Relaxed structures from a DFT study of Be on In's site at the coherent twin boundary on (111) in InAs (F-43m)

They can include metastable forms and reference structures, such as a clean host or a free molecule. Learned potentials proposed many of the starting structures, and made any amorphous part.

A guest at one site (As120BeIn119, charge -1), relaxed in r2SCAN:
240
Lattice="12.9594 -7.4821 0 0 14.9643 0 0 0 35.287" pbc="T T T"
In 6.483 -3.741 0.014
In 10.815 -3.75 0.041
In 0.002 0.002 0.023
In 4.317 0.002 0.024
In 8.642 -0.003 0.014
In 2.16 3.738 0.024
In 6.464 3.732 0.042
In 10.796 3.741 0.014
In 0.001 7.486 0.014
In 4.318 7.486 0.014
In 8.637 7.48 0.014
In 2.16 11.241 0.042
As 10.835 -3.761 2.688
As 6.485 -3.742 2.654
As 0.008 0.005 2.66
As 4.311 0.006 2.66
As 8.643 -0.003 2.654
As 2.159 3.732 2.66
As 6.443 3.721 2.688
As 10.794 3.74 2.654
As 0.001 7.488 2.654
As 4.318 7.488 2.654
As 8.635 7.479 2.654
As 2.16 11.266 2.688
In 8.649 -4.987 3.538
In 10.804 -1.254 3.538
In 6.473 -1.242 3.53
In 8.63 2.495 3.538
In 2.16 6.228 3.53
In 6.475 6.228 3.538
In 10.806 6.24 3.531
In 0.005 9.985 3.538
In 4.315 9.985 3.538
In 2.16 -1.205 3.633
In 0.035 2.474 3.633
In 4.285 2.475 3.633
As 8.682 -5.006 6.179
As 10.838 -1.272 6.179
As 6.477 -1.245 6.168
As 8.597 2.475 6.179
As 2.159 6.234 6.167
As 6.441 6.21 6.179
As 10.801 6.237 6.168
As 0.004 10.024 6.179
As 4.316 10.024 6.179
As 2.159 -0.959 6.266
As 0.248 2.352 6.266
As 4.071 2.352 6.266
In 10.907 -6.218 7.025
In 8.645 -2.495 7.034
In 4.252 -2.408 7.025
Be 2.161 1.249 7.041
In 10.8 1.249 7.038
In 6.372 1.264 7.026
In 0.04 4.889 7.025
In 4.28 4.889 7.026
In 8.634 4.987 7.034
In 2.16 8.736 7.034
In 6.48 8.731 7.038
In 0.068 12.557 7.026
As 2.16 1.248 9.397
As 10.814 -6.229 9.687
As 4.308 -2.484 9.687
As 8.638 -2.492 9.693
As 10.799 1.248 9.695
As 6.466 1.253 9.688
As 0.003 4.974 9.687
As 4.318 4.974 9.688
As 8.641 4.99 9.693
As 2.16 8.728 9.693
As 6.48 8.73 9.695
As 0.012 12.481 9.688
In 2.16 -1.16 10.499
In 0.075 2.451 10.499
In 4.245 2.451 10.5
In 8.65 -4.991 10.559
In 10.808 -1.254 10.558
In 6.471 -1.242 10.554
In 8.629 2.491 10.559
In 2.16 6.226 10.554
In 6.471 6.228 10.559
In 10.807 6.241 10.553
In 0.002 9.988 10.558
In 4.317 9.988 10.558
As 8.643 -4.99 13.21
As 2.161 -1.225 13.166
As 6.478 -1.245 13.208
As 10.803 -1.248 13.21
As 0.019 2.484 13.166
As 4.302 2.484 13.167
As 8.638 2.492 13.21
As 2.16 6.233 13.208
As 6.477 6.235 13.21
As 10.803 6.237 13.208
As 0 9.98 13.21
As 4.321 9.98 13.21
In 10.82 -3.752 14.063
In 6.483 -3.738 14.086
In 0.007 0.004 14.08
In 4.313 0.005 14.08
In 8.639 -0.004 14.086
In 2.16 3.733 14.08
In 6.461 3.73 14.063
In 10.797 3.744 14.086
In 0.004 7.484 14.086
In 4.316 7.484 14.086
In 8.64 7.479 14.086
In 2.16 11.246 14.063
As 6.481 -3.741 16.739
As 10.807 -3.745 16.722
As 0.002 0.001 16.734
As 4.319 0.001 16.734
As 8.641 -0.001 16.739
As 2.16 3.739 16.734
As 6.473 3.737 16.722
As 10.799 3.741 16.739
As 0.001 7.483 16.739
As 4.32 7.483 16.739
As 8.64 7.481 16.739
As 2.161 11.231 16.722
In 10.802 -6.235 17.617
In 4.319 -2.493 17.617
In 8.647 -2.498 17.613
In 2.16 1.247 17.62
In 6.478 1.247 17.617
In 10.8 1.247 17.62
In 0.001 4.986 17.617
In 4.319 4.986 17.617
In 8.633 4.984 17.613
In 2.16 8.737 17.613
In 6.48 8.729 17.62
In 0.001 12.471 17.617
As 10.801 -6.236 20.269
As 4.32 -2.495 20.269
As 8.643 -2.496 20.266
As 2.16 1.246 20.271
As 6.48 1.247 20.269
As 10.8 1.246 20.271
As 0.001 4.987 20.269
As 4.32 4.987 20.269
As 8.637 4.986 20.266
As 2.16 8.732 20.266
As 6.48 8.728 20.271
As 0.001 12.47 20.269
In 6.482 -1.249 21.15
In 10.798 6.233 21.15
In 8.641 -4.989 21.154
In 2.16 -1.248 21.155
In 10.8 -1.248 21.154
In 0 2.493 21.155
In 4.32 2.493 21.155
In 8.639 2.493 21.154
In 2.16 6.236 21.15
In 6.479 6.234 21.154
In 0 9.976 21.154
In 4.32 9.976 21.154
As 8.64 -4.99 23.803
As 2.161 -1.248 23.804
As 6.481 -1.249 23.799
As 10.8 -1.248 23.803
As 0.001 2.493 23.803
As 4.32 2.493 23.803
As 8.64 2.493 23.803
As 2.161 6.235 23.8
As 6.48 6.234 23.803
As 10.8 6.234 23.799
As 0 9.975 23.803
As 4.321 9.975 23.803
In 6.48 -3.742 24.694
In 10.8 -3.743 24.694
In 4.321 -0.002 24.695
In 8.639 -0.002 24.694
In 2.16 3.741 24.695
In 6.48 3.739 24.694
In 10.8 3.74 24.694
In 0.001 7.48 24.694
In 4.319 7.481 24.694
In 8.64 7.48 24.694
In 2.16 11.222 24.694
In -0.001 14.962 24.695
As 10.8 -3.742 27.349
As 6.48 3.74 27.349
As 2.16 11.222 27.349
As 6.48 -3.742 27.351
As 4.322 -0.002 27.352
As 8.64 -0.001 27.351
As 2.16 3.742 27.352
As 10.8 3.741 27.351
As 0.001 7.481 27.351
As 4.32 7.481 27.351
As 8.641 7.481 27.351
As -0.001 14.962 27.352
In 8.641 -4.989 28.237
In 2.161 -1.248 28.238
In 6.482 -1.249 28.243
In 10.8 -1.248 28.238
In 0.001 2.493 28.238
In 4.321 2.493 28.238
In 8.64 2.494 28.237
In 2.161 6.236 28.243
In 6.481 6.234 28.238
In 10.799 6.233 28.243
In 0.001 9.976 28.238
In 4.32 9.976 28.238
As 8.641 -4.989 30.881
As 2.16 -1.248 30.882
As 6.483 -1.25 30.889
As 10.8 -1.249 30.882
As 0 2.493 30.882
As 4.32 2.493 30.882
As 8.639 2.493 30.881
As 2.16 6.238 30.889
As 6.479 6.233 30.882
As 10.796 6.232 30.889
As 0 9.977 30.882
As 4.319 9.977 30.881
In 10.8 -6.235 31.774
In 4.32 -2.494 31.774
In 8.645 -2.498 31.779
In 2.16 1.246 31.771
In 6.48 1.247 31.774
In 10.8 1.246 31.768
In 0 4.987 31.774
In 4.32 4.987 31.774
In 8.635 4.984 31.779
In 2.16 8.735 31.779
In 6.48 8.729 31.768
In 0.001 12.47 31.774
As 4.321 -2.492 34.417
As 8.653 -2.502 34.424
As 2.159 1.247 34.412
As 6.478 1.245 34.417
As 10.799 1.247 34.409
As 0.002 4.988 34.417
As 4.317 4.988 34.417
As 8.625 4.98 34.424
As 12.958 4.99 34.417
As 2.159 8.745 34.424
As 6.479 8.729 34.409
As 10.8 8.727 34.417

A guest at one site (As120BeIn119, charge -1), relaxed in r2SCAN:
240
Lattice="12.9594 -7.4821 0 0 14.9643 0 0 0 35.287" pbc="T T T"
In 6.482 -3.737 0.018
In 10.804 -3.743 0.018
In 0.002 0.001 0.013
In 4.321 -0.002 0.007
In 8.641 0.001 0.013
In 2.159 3.744 0.007
In 6.484 3.744 0.007
In 10.798 3.74 0.018
In 0.005 7.482 0.018
In 4.321 7.482 0.012
In 8.638 7.482 0.018
In 2.161 11.228 0.018
As 4.322 -0.001 2.648
As 2.16 3.743 2.648
As 6.484 3.743 2.648
As 6.483 -3.73 2.663
As 10.81 -3.746 2.663
As 0.001 0 2.656
As 8.642 0.001 2.656
As 10.794 3.736 2.663
As 0.011 7.479 2.663
As 4.322 7.484 2.655
As 8.633 7.479 2.663
As 2.161 11.234 2.663
In 8.642 -4.987 3.546
In 10.804 -1.247 3.541
In 4.322 2.495 3.526
In 10.8 6.235 3.541
In 0.002 9.977 3.546
In 4.322 9.98 3.541
In 2.163 -1.233 3.56
In 6.481 -1.233 3.561
In 0.014 2.49 3.56
In 8.631 2.49 3.56
In 2.173 6.229 3.56
In 6.472 6.229 3.56
As 8.642 -4.987 6.187
As 2.166 -1.216 6.202
As 6.479 -1.216 6.203
As 10.804 -1.247 6.18
As 0.031 2.483 6.202
As 4.322 2.495 6.151
As 8.614 2.483 6.202
As 2.187 6.218 6.202
As 6.458 6.218 6.202
As 10.801 6.235 6.18
As 0.002 9.977 6.187
As 4.322 9.979 6.18
In 10.813 -6.232 7.069
In 4.323 -2.488 7.071
In 8.635 -2.486 7.069
In 10.792 1.25 7.069
In 0.007 4.987 7.07
In 8.639 4.987 7.07
In 2.166 8.72 7.068
In 6.48 8.72 7.068
In 0.01 12.479 7.068
In 2.205 1.272 7.161
In 6.44 1.273 7.161
In 4.323 4.941 7.161
As 10.842 -6.22 9.719
As 4.322 -2.487 9.718
As 8.607 -2.467 9.719
As 10.76 1.262 9.719
As 0.007 4.984 9.718
As 8.636 4.984 9.718
As 2.168 8.686 9.718
As 6.474 8.686 9.718
As 0.036 12.497 9.718
As 2.411 1.391 9.806
As 6.232 1.391 9.806
As 4.321 4.7 9.805
In 8.641 -4.989 10.57
In 10.8 -1.248 10.573
In 2.193 -1.144 10.56
In 6.449 -1.144 10.56
In 0.107 2.47 10.56
Be 4.32 2.494 10.581
In 8.535 2.47 10.56
In 2.235 6.155 10.56
In 6.407 6.155 10.559
In 10.802 6.235 10.573
In 0.001 9.976 10.57
In 4.321 9.975 10.572
As 4.32 2.494 12.914
As 8.64 -4.989 13.217
As 2.169 -1.237 13.212
As 6.472 -1.236 13.211
As 10.798 -1.247 13.221
As 0.014 2.495 13.211
As 8.627 2.495 13.211
As 2.166 6.221 13.211
As 6.475 6.221 13.211
As 10.803 6.236 13.221
As 0.001 9.975 13.217
As 4.321 9.973 13.221
In 4.32 0.087 14.017
In 2.235 3.696 14.017
In 6.405 3.696 14.017
In 6.478 -3.73 14.081
In 10.811 -3.747 14.082
In 0.008 0.004 14.087
In 8.632 0.004 14.087
In 10.789 3.735 14.081
In 0.01 7.473 14.081
In 4.32 7.472 14.086
In 8.63 7.474 14.081
In 2.162 11.234 14.081
As 6.48 -3.738 16.734
As 10.802 -3.745 16.735
As 0.001 0 16.74
As 4.319 0.02 16.687
As 8.637 0 16.74
As 2.177 3.729 16.686
As 6.461 3.729 16.686
As 10.796 3.737 16.734
As 0.003 7.48 16.734
As 4.319 7.479 16.74
As 8.635 7.48 16.734
As 2.158 11.226 16.734
In 4.319 -2.472 17.587
In 8.642 -2.494 17.614
In 10.799 1.242 17.614
In 2.167 1.251 17.604
In 6.47 1.251 17.604
In 0.019 4.975 17.587
In 4.319 4.977 17.604
In 8.618 4.975 17.587
In 12.955 4.988 17.614
In 2.161 8.73 17.613
In 6.476 8.73 17.613
In 10.797 8.724 17.614
As 4.318 -2.486 20.246
As 0.005 4.983 20.246
As 8.63 4.983 20.246
As 8.639 -2.495 20.266
As 2.16 1.247 20.259
As 6.475 1.247 20.259
As 10.799 1.245 20.266
As 4.318 4.985 20.259
As 12.956 4.987 20.266
As 2.158 8.73 20.266
As 6.477 8.73 20.266
As 10.796 8.727 20.266
In 10.805 -1.253 21.138
In 2.158 -1.246 21.142
In 6.476 -1.246 21.142
In -0.001 2.493 21.141
In 4.317 2.493 21.146
In 8.635 2.493 21.141
In 12.957 2.493 21.148
In 2.158 6.232 21.141
In 6.476 6.232 21.141
In 10.789 6.229 21.138
In 4.317 9.984 21.138
In 8.637 9.975 21.148
As 12.957 -4.989 23.793
As 6.476 -1.247 23.793
As 10.8 -1.25 23.791
As 4.317 2.493 23.797
As 8.636 2.494 23.793
As 12.957 2.493 23.798
As 2.157 6.234 23.793
As 6.477 6.234 23.793
As 10.793 6.233 23.791
As 4.317 9.979 23.791
As 8.637 9.975 23.798
As 2.157 13.717 23.793
In 10.797 -3.742 24.685
In 4.316 -0.001 24.685
In 8.638 -0.002 24.68
In 12.957 -0.002 24.685
In 2.156 3.74 24.685
In 6.477 3.74 24.685
In 10.795 3.74 24.685
In 4.316 7.483 24.68
In 8.635 7.48 24.685
In 12.954 7.48 24.68
In 2.157 11.223 24.685
In 6.476 11.223 24.685
As 12.958 -7.482 27.339
As 6.478 -3.741 27.343
As 10.798 -3.741 27.343
As 4.318 -0.001 27.344
As 8.638 0 27.34
As 12.958 0 27.343
As 2.158 3.741 27.344
As 6.479 3.742 27.344
As 10.798 3.741 27.343
As 4.318 7.482 27.339
As 8.638 7.482 27.343
As 2.158 11.223 27.343
In 8.638 -4.988 28.23
In 12.958 -4.989 28.229
In 2.158 -1.247 28.229
In 6.48 -1.247 28.229
In 10.798 -1.246 28.229
In 4.319 2.494 28.228
In 8.639 2.494 28.229
In 12.958 2.494 28.229
In 2.159 6.236 28.229
In 6.478 6.236 28.229
In 10.799 6.236 28.229
In 4.318 9.976 28.228
As 8.639 -4.988 30.876
As 12.958 -4.988 30.876
As 2.159 -1.247 30.876
As 6.48 -1.247 30.876
As 10.798 -1.246 30.875
As 4.319 2.494 30.875
As 8.64 2.494 30.876
As 2.159 6.237 30.876
As 6.479 6.237 30.876
As 10.8 6.236 30.875
As 0 9.977 30.876
As 4.319 9.975 30.875
In 10.799 -6.235 31.767
In 4.32 -2.495 31.762
In 8.64 -2.494 31.767
In 2.16 1.247 31.763
In 6.48 1.247 31.763
In 10.8 1.247 31.767
In -0.001 4.99 31.762
In 4.32 4.989 31.762
In 8.641 4.99 31.762
In 2.16 8.731 31.767
In 6.48 8.731 31.766
In -0.001 12.47 31.767
As 10.799 -6.236 34.413
As 4.321 -2.496 34.407
As 8.643 -2.494 34.413
As 2.161 1.248 34.407
As 6.481 1.248 34.407
As 10.803 1.246 34.413
As -0.001 4.99 34.407
As 4.321 4.989 34.407
As 8.643 4.99 34.407
As 12.958 4.988 34.413
As 2.161 8.733 34.413
As 6.481 8.733 34.413

A guest at one site (As120BeIn119, charge -1), relaxed in r2SCAN:
240
Lattice="12.9594 -7.4821 0 0 14.9643 0 0 0 35.287" pbc="T T T"
In 6.475 -3.733 0.011
In 10.808 -3.741 0.012
In 0.007 0.004 0.007
In 8.632 0.004 0.007
In 10.79 3.741 0.011
In 0.004 7.474 0.012
In 4.319 7.473 0.007
In 8.635 7.474 0.011
In 2.164 11.231 0.011
In 4.319 0.042 0.108
In 2.196 3.72 0.109
In 6.443 3.72 0.109
As 0.005 0.004 2.646
As 8.632 0.004 2.646
As 4.318 7.475 2.646
As 10.839 -3.758 2.653
As 6.474 -3.697 2.653
As 4.319 0.287 2.744
As 2.407 3.598 2.744
As 6.231 3.598 2.744
As 10.758 3.723 2.653
As 0.034 7.457 2.653
As 8.603 7.457 2.653
As 2.163 11.268 2.653
In 8.639 -4.988 3.508
In 2.231 -1.165 3.494
In 6.407 -1.166 3.495
In 10.8 -1.247 3.501
In 0.105 2.517 3.495
Be 4.32 2.495 3.519
In 8.533 2.517 3.495
In 2.193 6.133 3.495
In 6.445 6.133 3.495
In 10.797 6.235 3.501
In -0.001 9.977 3.508
In 4.319 9.978 3.501
As 4.319 2.495 5.854
As 2.162 -1.233 6.146
As 6.476 -1.233 6.146
As 10.801 -1.247 6.15
As 0.012 2.491 6.146
As 8.626 2.491 6.146
As 2.169 6.227 6.146
As 6.469 6.227 6.146
As 10.797 6.235 6.15
As 4.319 9.979 6.15
As 8.639 -4.987 6.155
As -0.001 9.977 6.155
In 10.81 -6.232 7.022
In 4.319 -2.484 7.02
In 8.632 -2.484 7.022
In 10.788 1.25 7.023
In 2.234 1.291 6.959
In 6.405 1.291 6.959
In 4.319 4.903 6.959
In 0.007 4.985 7.02
In 8.632 4.985 7.02
In 2.163 8.72 7.022
In 6.476 8.72 7.022
In 0.006 12.48 7.022
As 2.178 1.259 9.639
As 6.461 1.259 9.639
As 4.319 4.967 9.639
As 10.803 -6.232 9.685
As 8.636 -2.491 9.685
As 12.957 -2.492 9.682
As 10.795 1.25 9.685
As 8.641 4.99 9.682
As 2.16 8.726 9.685
As 6.479 8.726 9.685
As 0.003 12.474 9.685
As 4.319 12.469 9.682
In 2.165 -1.229 10.543
In 6.474 -1.23 10.543
In 0.016 2.491 10.543
In 8.622 2.491 10.543
In 2.171 6.223 10.543
In 6.467 6.223 10.543
In 8.639 -4.987 10.56
In 10.797 -1.246 10.561
In 4.319 2.494 10.568
In 10.8 6.236 10.561
In -0.001 9.977 10.56
In 4.319 9.975 10.561
As 8.64 -4.987 13.211
As 2.161 -1.24 13.199
As 6.48 -1.24 13.199
As 10.8 -1.246 13.212
As 0.006 2.492 13.199
As 4.32 2.495 13.217
As 8.635 2.492 13.199
As 2.165 6.233 13.199
As 6.475 6.233 13.199
As 10.8 6.236 13.212
As 0 9.977 13.211
As 4.32 9.977 13.212
In 6.48 -3.735 14.086
In 10.805 -3.743 14.086
In 0.002 0.002 14.09
In 4.32 0 14.092
In 8.638 0.002 14.09
In 2.159 3.742 14.092
In 6.481 3.742 14.092
In 10.795 3.739 14.086
In 0.005 7.48 14.086
In 4.32 7.481 14.09
In 8.635 7.48 14.086
In 2.16 11.23 14.086
As 6.48 -3.739 16.739
As 10.802 -3.742 16.739
As 0.001 0 16.742
As 4.321 0 16.744
As 8.64 0 16.742
As 2.16 3.742 16.744
As 6.481 3.742 16.744
As 10.799 3.741 16.739
As 0.003 7.481 16.739
As 4.321 7.482 16.742
As 8.639 7.481 16.739
As 2.161 11.226 16.739
In 10.799 -6.236 17.625
In 4.32 -2.494 17.629
In 8.641 -2.495 17.625
In 2.16 1.247 17.628
In 6.48 1.247 17.628
In 10.801 1.247 17.625
In 0.001 4.988 17.629
In 4.32 4.988 17.628
In 8.64 4.988 17.629
In 2.16 8.731 17.625
In 6.48 8.731 17.625
In -0.001 12.47 17.625
As 10.8 -6.236 20.275
As 4.321 -2.494 20.278
As 8.641 -2.495 20.275
As 2.161 1.247 20.277
As 6.481 1.247 20.277
As 10.801 1.247 20.275
As 0.001 4.988 20.278
As 4.321 4.988 20.277
As 8.641 4.988 20.278
As 2.161 8.729 20.275
As 6.481 8.729 20.275
As 0.001 12.47 20.275
In 8.641 -4.989 21.163
In 2.16 -1.248 21.163
In 6.482 -1.248 21.163
In 10.8 -1.247 21.163
In 0 2.493 21.163
In 4.321 2.494 21.164
In 8.641 2.493 21.163
In 2.161 6.236 21.163
In 6.48 6.236 21.163
In 10.801 6.235 21.163
In 0.001 9.976 21.163
In 4.321 9.975 21.163
As 8.641 -4.989 23.809
As 2.16 -1.247 23.81
As 6.482 -1.247 23.81
As 10.801 -1.248 23.809
As 0.001 2.492 23.81
As 4.321 2.493 23.81
As 8.641 2.492 23.81
As 2.162 6.235 23.81
As 6.48 6.235 23.81
As 10.801 6.234 23.809
As 0.001 9.975 23.809
As 4.321 9.975 23.809
In 6.48 -3.742 24.703
In 10.801 -3.742 24.703
In 4.321 -0.002 24.703
In 8.642 -0.002 24.709
In 2.16 3.74 24.703
In 6.481 3.74 24.703
In 10.8 3.74 24.703
In 0.001 7.48 24.703
In 4.321 7.483 24.708
In 8.64 7.48 24.703
In 2.161 11.222 24.703
In 0 14.962 24.708
As 6.48 -3.741 27.357
As 10.802 -3.742 27.357
As 4.321 -0.001 27.356
As 8.644 -0.003 27.364
As 2.161 3.74 27.357
As 6.481 3.74 27.357
As 10.799 3.74 27.356
As 0.002 7.48 27.357
As 4.321 7.485 27.364
As 8.64 7.48 27.357
As 12.957 7.479 27.364
As 2.161 11.223 27.357
In 8.641 -4.989 28.243
In 2.162 -1.248 28.249
In 6.481 -1.248 28.249
In 0.002 2.493 28.249
In 4.321 2.493 28.245
In 8.64 2.494 28.249
In 2.161 6.234 28.249
In 6.481 6.234 28.249
In 0.001 9.975 28.243
In 10.806 -1.251 28.255
In 10.795 6.231 28.254
In 4.321 9.981 28.254
As 8.639 -4.989 30.884
As 10.814 -1.256 30.899
As 2.158 -1.246 30.891
As 6.481 -1.246 30.891
As 0.001 2.491 30.891
As 4.32 2.493 30.886
As 8.638 2.491 30.891
As 2.162 6.234 30.891
As 6.477 6.234 30.891
As 10.785 6.226 30.898
As 0 9.975 30.884
As 4.32 9.992 30.898
In 4.32 -2.477 31.803
In 8.643 -2.495 31.775
In 2.163 1.248 31.785
In 6.477 1.248 31.785
In 10.802 1.243 31.775
In 0.016 4.978 31.803
In 4.32 4.984 31.785
In 8.624 4.978 31.803
In 12.956 4.987 31.775
In 2.162 8.732 31.775
In 6.478 8.732 31.775
In 10.798 8.725 31.775
As 4.319 -2.452 34.45
As 8.644 -2.495 34.415
As 10.802 1.243 34.415
As 2.168 1.252 34.421
As 6.471 1.252 34.421
As 0.036 4.967 34.45
As 4.319 4.978 34.421
As 8.602 4.966 34.45
As 12.954 4.987 34.415
As 2.161 8.734 34.415
As 6.477 8.734 34.415
As 10.795 8.725 34.415

A guest at one site (As120BeIn119, charge -1), relaxed in r2SCAN:
240
Lattice="12.9594 -7.4821 0 0 14.9643 0 0 0 35.287" pbc="T T T"
In 6.479 -3.741 0.005
In 10.798 -3.741 0.003
In -0.001 0 0.002
In 4.32 0 0.003
In 8.639 0 0.011
In 2.16 3.742 0.003
In 6.479 3.741 0.005
In 10.799 3.74 0.003
In -0.001 7.482 0.005
In 4.319 7.482 0.011
In 8.638 7.482 0.003
In 2.159 11.222 0.003
As 10.798 -3.741 2.648
As -0.001 0 2.646
As 4.319 0 2.648
As 2.159 3.741 2.648
As 10.799 3.741 2.648
As 8.638 7.482 2.647
As 2.159 11.223 2.648
As 6.479 -3.741 2.65
As 8.639 0 2.659
As 6.479 3.741 2.65
As -0.001 7.482 2.65
As 4.319 7.482 2.659
In 8.64 -4.988 3.539
In 2.159 -1.247 3.536
In 6.476 -1.248 3.544
In 10.802 -1.249 3.544
In -0.001 2.494 3.536
In 4.318 2.494 3.539
In 8.639 2.498 3.544
In 2.157 6.233 3.544
In 6.482 6.234 3.544
In 10.799 6.235 3.536
In -0.001 9.977 3.539
In 4.319 9.98 3.544
As 8.642 -4.989 6.18
As 10.806 -1.254 6.187
As 2.156 -1.244 6.176
As 6.471 -1.249 6.187
As 0 2.489 6.176
As 4.318 2.493 6.18
As 8.642 2.503 6.187
As 2.154 6.229 6.187
As 6.488 6.233 6.187
As 10.804 6.237 6.176
As 0 9.978 6.18
As 4.317 9.985 6.187
In 10.803 -6.237 7.081
In 4.305 -2.485 7.099
In 8.637 -2.493 7.073
In 2.157 1.246 7.081
In 6.482 1.25 7.073
In 10.801 1.245 7.073
In 0 4.971 7.099
In 4.323 4.989 7.073
In 8.655 4.997 7.099
In 2.159 8.727 7.073
In 6.478 8.732 7.073
In 0 12.474 7.081
As 10.808 -6.24 9.726
As 8.634 -2.494 9.721
As 2.152 1.242 9.726
As 10.802 1.242 9.721
As 6.483 1.251 9.721
As 4.325 4.988 9.721
As 2.158 8.724 9.721
As 6.477 8.733 9.721
As 0 12.48 9.726
As 4.283 -2.473 9.754
As 0 4.945 9.754
As 8.677 5.009 9.754
In 8.647 -4.993 10.601
In 10.804 -1.255 10.603
In 6.47 -1.248 10.604
In 4.312 2.489 10.601
In 8.644 2.502 10.604
In 2.155 6.227 10.604
In 6.489 6.234 10.604
In 0 9.985 10.601
In 4.316 9.984 10.603
In 2.124 -1.226 10.7
In 0 2.452 10.699
In 10.836 6.256 10.699
As 8.648 -4.992 13.239
As 10.806 -1.29 13.244
As 6.44 -1.23 13.244
As 4.315 2.49 13.239
As 8.676 2.521 13.244
As 2.156 6.191 13.244
As 6.521 6.253 13.244
As 0.001 9.984 13.239
As 4.286 10.003 13.244
As 1.913 -1.104 13.334
As 0.001 2.208 13.334
As 11.049 6.378 13.333
In 10.873 -3.821 14.086
In 6.48 -3.741 14.094
Be 0 0 14.106
In 4.215 -0.023 14.087
In 8.64 0 14.097
In 2.088 3.66 14.086
In 6.482 3.742 14.094
In 10.834 3.844 14.087
In 0.001 7.481 14.094
In 4.321 7.482 14.097
In 8.746 7.459 14.086
In 2.128 11.326 14.087
As 0.001 0 16.441
As 10.805 -3.754 16.738
As 6.479 -3.74 16.745
As 4.308 0.002 16.739
As 8.641 0 16.745
As 2.156 3.728 16.739
As 6.482 3.742 16.745
As 10.809 3.751 16.739
As 0.001 7.48 16.744
As 4.321 7.482 16.745
As 8.654 7.484 16.739
As 2.152 11.233 16.739
In 10.875 -6.279 17.544
In 2.085 1.203 17.544
In 0.001 12.557 17.544
In 4.313 -2.49 17.612
In 8.649 -2.502 17.609
In 6.47 1.243 17.609
In 10.802 1.258 17.609
In 0.001 4.979 17.612
In 4.311 4.98 17.609
In 8.647 4.992 17.612
In 2.158 8.74 17.609
In 6.491 8.725 17.609
As 10.818 -6.246 20.213
As 2.143 1.236 20.214
As 0.001 12.491 20.214
As 4.318 -2.493 20.265
As 8.644 -2.495 20.262
As 6.477 1.244 20.262
As 10.8 1.251 20.262
As 0.001 4.986 20.265
As 4.317 4.987 20.262
As 8.642 4.989 20.266
As 2.161 8.733 20.262
As 6.484 8.726 20.262
In 8.66 -5 21.115
In 6.48 -1.251 21.14
In 2.152 -1.243 21.131
In 10.802 -1.245 21.14
In 0 2.484 21.131
In 4.3 2.482 21.114
In 8.637 2.495 21.14
In 2.157 6.237 21.14
In 6.479 6.231 21.14
In 10.808 6.24 21.13
In 0 9.999 21.114
In 4.323 9.977 21.14
As 8.647 -4.993 23.773
As 2.158 -1.246 23.784
As 6.48 -1.249 23.791
As 10.8 -1.246 23.791
As 0 2.491 23.784
As 4.312 2.489 23.773
As 8.638 2.493 23.792
As 2.159 6.236 23.791
As 6.479 6.234 23.791
As 10.801 6.236 23.784
As 0 9.984 23.773
As 4.321 9.975 23.791
In 6.487 -3.746 24.669
In 10.8 -3.743 24.673
In -0.001 -0.001 24.676
In 4.317 -0.001 24.673
In 8.639 -0.001 24.678
In 2.158 3.739 24.673
In 6.472 3.736 24.669
In 10.8 3.743 24.673
In -0.001 7.49 24.669
In 4.319 7.481 24.678
In 8.641 7.481 24.673
In 2.158 11.224 24.673
As 6.482 -3.743 27.332
As 10.799 -3.742 27.334
As -0.001 0 27.337
As 4.319 0 27.334
As 8.639 0 27.337
As 2.159 3.741 27.334
As 6.476 3.739 27.332
As 10.799 3.741 27.334
As -0.001 7.485 27.332
As 4.319 7.482 27.337
As 8.639 7.482 27.334
As 2.159 11.223 27.334
In 8.64 -4.988 28.221
In 2.16 -1.247 28.219
In 6.479 -1.248 28.218
In 10.801 -1.247 28.217
In 0 2.494 28.219
In 4.319 2.494 28.221
In 8.638 2.495 28.217
In 2.158 6.236 28.217
In 6.48 6.234 28.217
In 10.799 6.235 28.219
In 0 9.977 28.221
In 4.321 9.977 28.217
As 8.638 -4.988 30.869
As 2.159 -1.247 30.868
As 6.478 -1.248 30.867
As 10.799 -1.247 30.867
As -0.001 2.494 30.868
As 4.319 2.494 30.87
As 8.638 2.494 30.867
As 12.958 2.493 30.87
As 2.158 6.235 30.867
As 6.479 6.235 30.867
As 10.798 6.235 30.868
As 4.319 9.976 30.867
In 10.798 -6.235 31.754
In 4.319 -2.494 31.755
In 8.638 -2.493 31.755
In 2.159 1.247 31.754
In 6.48 1.246 31.755
In 10.798 1.246 31.755
In -0.001 4.988 31.754
In 4.319 4.989 31.755
In 8.638 4.988 31.754
In 2.16 8.728 31.755
In 6.478 8.729 31.755
In -0.001 12.47 31.754
As 10.798 -6.235 34.401
As 4.319 -2.494 34.402
As 8.638 -2.493 34.403
As 2.159 1.247 34.401
As 6.48 1.247 34.403
As 10.797 1.246 34.403
As -0.001 4.988 34.402
As 4.319 4.99 34.403
As 8.638 4.988 34.402
As 2.16 8.728 34.403
As 6.477 8.729 34.403
As -0.001 12.47 34.401
